Relaxed structures: CaInGeH

In CaInGeH, every Ge atom was replaced by Si or Sn. Each began in the structure of CaInGeH, and the atoms and the lattice relaxed within its symmetry.

CaInGeH (P3m1), relaxed in optB88-vdW (VASP):
{"group": "P3m1", "cell": {"a": 4.351, "c": 4.984}, "sites": [["Ca", "1a", 0, 0, 0.9947], ["Ge", "1c", "2/3", "1/3", 0.6322], ["H", "1b", "1/3", "2/3", 0.0739], ["In", "1b", "1/3", "2/3", 0.4603]]}

CaInGeH (P3m1), relaxed in rSCAN (GPAW):
{"group": "P3m1", "cell": {"a": 4.329, "c": 4.991}, "sites": [["Ca", "1a", 0, 0, 0.9924], ["Ge", "1c", "2/3", "1/3", 0.6246], ["H", "1b", "1/3", "2/3", 0.0819], ["In", "1b", "1/3", "2/3", 0.4623]]}

CaInGeH (P3m1), relaxed in LDA (CP2K):
{"group": "P3m1", "cell": {"a": 4.274, "c": 4.771}, "sites": [["Ca", "1a", 0, 0, 0.0029], ["Ge", "1c", "2/3", "1/3", 0.6327], ["H", "1b", "1/3", "2/3", 0.0667], ["In", "1b", "1/3", "2/3", 0.4589]]}

CaInSiH (P3m1), relaxed in PBEsol (our DFT code):
{"group": "P3m1", "cell": {"a": 4.276, "c": 4.83}, "sites": [["Ca", "1a", 0, 0, 0.0024], ["H", "1b", "1/3", "2/3", 0.0707], ["In", "1b", "1/3", "2/3", 0.4678], ["Si", "1c", "2/3", "1/3", 0.6203]]}

CaInSiH (P3m1), relaxed in r2SCAN (our DFT code):
{"group": "P3m1", "cell": {"a": 4.296, "c": 4.975}, "sites": [["Ca", "1a", 0, 0, 0.9959], ["H", "1b", "1/3", "2/3", 0.0828], ["In", "1b", "1/3", "2/3", 0.4678], ["Si", "1c", "2/3", "1/3", 0.6147]]}

CaInSiH (P3m1), relaxed in optB88-vdW (VASP):
{"group": "P3m1", "cell": {"a": 4.304, "c": 4.968}, "sites": [["Ca", "1a", 0, 0, 0.9972], ["H", "1b", "1/3", "2/3", 0.0762], ["In", "1b", "1/3", "2/3", 0.4658], ["Si", "1c", "2/3", "1/3", 0.622]]}

CaInSiH (P3m1), relaxed in rSCAN (GPAW):
{"group": "P3m1", "cell": {"a": 4.29, "c": 4.968}, "sites": [["Ca", "1a", 0, 0, 0.9955], ["H", "1b", "1/3", "2/3", 0.0833], ["In", "1b", "1/3", "2/3", 0.4676], ["Si", "1c", "2/3", "1/3", 0.6147]]}

CaInSiH (P3m1), relaxed in HISS (our DFT code):
{"group": "P3m1", "cell": {"a": 4.285, "c": 5.018}, "sites": [["Ca", "1a", 0, 0, 0.9919], ["H", "1b", "1/3", "2/3", 0.089], ["In", "1b", "1/3", "2/3", 0.4685], ["Si", "1c", "2/3", "1/3", 0.6118]]}

CaInSiH (P3m1), relaxed in LDA (CP2K):
{"group": "P3m1", "cell": {"a": 4.238, "c": 4.746}, "sites": [["Ca", "1a", 0, 0, 0.0053], ["H", "1b", "1/3", "2/3", 0.0686], ["In", "1b", "1/3", "2/3", 0.4639], ["Si", "1c", "2/3", "1/3", 0.6233]]}

CaInSnH (P3m1), unstable to distortion according to a learned potential, relaxed in PBEsol (our DFT code):
{"group": "P3m1", "cell": {"a": 4.552, "c": 4.929}, "sites": [["Ca", "1a", 0, 0, 0.0288], ["H", "1b", "1/3", "2/3", 0.059], ["In", "1b", "1/3", "2/3", 0.4439], ["Sn", "1c", "2/3", "1/3", 0.6294]]}

CaInSnH (P3m1), unstable to distortion according to a learned potential, relaxed in r2SCAN (our DFT code):
{"group": "P3m1", "cell": {"a": 4.578, "c": 5.076}, "sites": [["Ca", "1a", 0, 0, 0.022], ["H", "1b", "1/3", "2/3", 0.0725], ["In", "1b", "1/3", "2/3", 0.4446], ["Sn", "1c", "2/3", "1/3", 0.6221]]}

CaInSnH (P3m1), unstable to distortion according to a learned potential, relaxed in optB88-vdW (VASP):
{"group": "P3m1", "cell": {"a": 4.588, "c": 5.051}, "sites": [["Ca", "1a", 0, 0, 0.0264], ["H", "1b", "1/3", "2/3", 0.0629], ["In", "1b", "1/3", "2/3", 0.4417], ["Sn", "1c", "2/3", "1/3", 0.6302]]}

CaInSnH (P3m1), unstable to distortion according to a learned potential, relaxed in rSCAN (GPAW):
{"group": "P3m1", "cell": {"a": 4.572, "c": 5.071}, "sites": [["Ca", "1a", 0, 0, 0.0227], ["H", "1b", "1/3", "2/3", 0.0726], ["In", "1b", "1/3", "2/3", 0.4442], ["Sn", "1c", "2/3", "1/3", 0.6217]]}

CaInSnH (P3m1), unstable to distortion according to a learned potential, relaxed in HISS (our DFT code):
{"group": "P3m1", "cell": {"a": 4.571, "c": 5.114}, "sites": [["Ca", "1a", 0, 0, 0.0191], ["H", "1b", "1/3", "2/3", 0.0791], ["In", "1b", "1/3", "2/3", 0.4471], ["Sn", "1c", "2/3", "1/3", 0.6158]]}

CaInSnH (P3m1), unstable to distortion according to a learned potential, relaxed in LDA (CP2K):
{"group": "P3m1", "cell": {"a": 4.494, "c": 4.86}, "sites": [["Ca", "1a", 0, 0, 0.0323], ["H", "1b", "1/3", "2/3", 0.058], ["In", "1b", "1/3", "2/3", 0.4402], ["Sn", "1c", "2/3", "1/3", 0.6307]]}

CaInSiH (P3m1), held on the lattice of CaInGeH, relaxed in HSE06 (our DFT code):
{"group": "P3m1", "cell": {"a": 4.344, "c": 5.007}, "sites": [["Ca", "1a", 0, 0, 0.9928], ["H", "1b", "1/3", "2/3", 0.0854], ["In", "1b", "1/3", "2/3", 0.4689], ["Si", "1c", "2/3", "1/3", 0.6142]]}

CaInSiH (P3m1), held on the lattice of CaInGeH, relaxed in PBEsol (our DFT code):
{"group": "P3m1", "cell": {"a": 4.318, "c": 4.853}, "sites": [["Ca", "1a", 0, 0, 0.0007], ["H", "1b", "1/3", "2/3", 0.0727], ["In", "1b", "1/3", "2/3", 0.4688], ["Si", "1c", "2/3", "1/3", 0.619]]}

CaInSiH (P3m1), held on the lattice of CaInGeH, relaxed in r2SCAN (our DFT code):
{"group": "P3m1", "cell": {"a": 4.334, "c": 4.998}, "sites": [["Ca", "1a", 0, 0, 0.9941], ["H", "1b", "1/3", "2/3", 0.0847], ["In", "1b", "1/3", "2/3", 0.4686], ["Si", "1c", "2/3", "1/3", 0.6138]]}

CaInSiH (P3m1), held on the lattice of CaInGeH, relaxed in optB88-vdW (VASP):
{"group": "P3m1", "cell": {"a": 4.351, "c": 4.984}, "sites": [["Ca", "1a", 0, 0, 0.9955], ["H", "1b", "1/3", "2/3", 0.0777], ["In", "1b", "1/3", "2/3", 0.4669], ["Si", "1c", "2/3", "1/3", 0.6211]]}

CaInSiH (P3m1), held on the lattice of CaInGeH, relaxed in rSCAN (GPAW):
{"group": "P3m1", "cell": {"a": 4.329, "c": 4.99}, "sites": [["Ca", "1a", 0, 0, 0.9936], ["H", "1b", "1/3", "2/3", 0.0852], ["In", "1b", "1/3", "2/3", 0.4684], ["Si", "1c", "2/3", "1/3", 0.6139]]}

CaInSiH (P3m1), held on the lattice of CaInGeH, relaxed in HISS (our DFT code):
{"group": "P3m1", "cell": {"a": 4.325, "c": 5.037}, "sites": [["Ca", "1a", 0, 0, 0.9903], ["H", "1b", "1/3", "2/3", 0.0908], ["In", "1b", "1/3", "2/3", 0.4694], ["Si", "1c", "2/3", "1/3", 0.6108]]}

CaInSiH (P3m1), held on the lattice of CaInGeH, relaxed in LDA (CP2K):
{"group": "P3m1", "cell": {"a": 4.274, "c": 4.771}, "sites": [["Ca", "1a", 0, 0, 0.0037], ["H", "1b", "1/3", "2/3", 0.0707], ["In", "1b", "1/3", "2/3", 0.4646], ["Si", "1c", "2/3", "1/3", 0.6222]]}
